Relaxed point defects in LiScZr2N4 (R-3m)

Each is one defect in a periodic cell, named by the atoms that it adds and removes. Nearby atoms may have rearranged, and its site needn't be the most stable one. Unless it was free, the lattice is the bulk crystal's, which may come from another functional.

One N vacancy (Li12N47Sc12Zr24), relaxed in r2SCAN:
95
Lattice="9.712 5.6072 0 0 -11.2145 0 3.2373 -14.9526 -10.3509" pbc="T T T"
N 4.86 -21.464 -8.894
N 3.266 -18.702 -8.894
N 9.684 -18.704 -8.895
N 4.882 -15.907 -8.893
N 8.07 -15.906 -8.895
N 11.327 -15.89 -8.898
N 3.237 -13.084 -8.916
N 6.475 -13.078 -8.897
N 9.712 -13.083 -8.917
N 11.335 -10.282 -8.896
N 8.089 -10.248 -8.894
Zr 3.239 -16.825 -7.884
Zr 9.7 -16.826 -7.888
Zr 4.849 -14.006 -7.912
Zr 8.091 -14.008 -7.911
Zr 11.315 -14.021 -7.913
Zr 3.226 -11.222 -7.91
Zr 6.47 -11.206 -7.887
Zr 9.716 -11.222 -7.91
Zr 11.338 -8.413 -7.91
Zr 4.784 -19.662 -7.829
Zr 6.468 -16.744 -7.825
Zr 8.157 -8.449 -7.829
N 6.478 -14.984 -6.463
N 3.228 -14.949 -6.467
N 9.726 -14.948 -6.469
N 4.858 -12.162 -6.469
N 8.093 -12.16 -6.469
N 11.322 -12.14 -6.469
N 3.265 -9.332 -6.462
N 9.685 -9.328 -6.464
N 11.341 -6.535 -6.469
N 4.843 -17.748 -6.446
N 6.476 -9.361 -6.446
N 8.106 -6.535 -6.447
Sc 1.616 -15.881 -5.169
Sc 4.844 -15.892 -5.16
Sc 3.238 -13.088 -5.176
Sc 6.474 -13.092 -5.173
Sc 9.711 -13.084 -5.183
Sc 1.626 -10.276 -5.176
Sc 4.865 -10.282 -5.166
Sc 8.084 -10.284 -5.166
Sc 3.239 -7.466 -5.164
Sc 6.476 -7.476 -5.192
Sc 9.711 -7.466 -5.164
Sc 8.102 -4.68 -5.166
N 1.62 -14.019 -3.892
N 4.853 -14.017 -3.891
N 3.235 -11.216 -3.893
N 6.471 -11.223 -3.893
N 9.712 -11.215 -3.894
N 1.616 -8.407 -3.898
N 4.853 -8.408 -3.894
N 8.095 -8.411 -3.893
N 3.23 -5.601 -3.886
N 6.474 -5.607 -3.89
N 9.72 -5.605 -3.893
N 8.089 -2.803 -3.897
Zr 1.624 -12.142 -2.462
Zr 4.857 -12.145 -2.462
Zr 6.477 -9.344 -2.456
Zr 9.71 -9.349 -2.459
Zr 1.614 -6.542 -2.462
Zr 4.865 -6.544 -2.459
Zr 6.481 -3.743 -2.459
Zr 9.716 -3.737 -2.46
Zr 8.095 -0.936 -2.452
Zr 3.241 -9.345 -2.448
Zr 8.094 -6.543 -2.447
Zr 3.238 -3.738 -2.421
N 1.619 -10.278 -1.456
N 4.857 -10.279 -1.458
N 6.475 -7.478 -1.455
N 8.096 -4.672 -1.457
N 9.711 -1.871 -1.456
N 8.091 0.934 -1.458
N 3.235 -7.472 -1.445
N 9.716 -7.478 -1.445
N 1.61 -4.675 -1.436
N 4.861 -4.677 -1.438
N 3.237 -1.862 -1.437
N 6.47 -1.873 -1.444
Li 3.23 -5.814 -0.085
Li 1.439 -2.7 -0.087
Li 5.031 -2.694 -0.082
Li 1.616 -8.436 -0.022
Li 0.041 -5.585 -0.004
Li 6.431 -5.579 0
Li 9.691 -5.591 -0.021
Li 8.118 -2.79 -0.021
Li 3.237 -0.051 -0.004
Li 6.495 0.011 -0.021
Li 4.856 2.776 -0.017
Li 8.07 2.815 -0.017
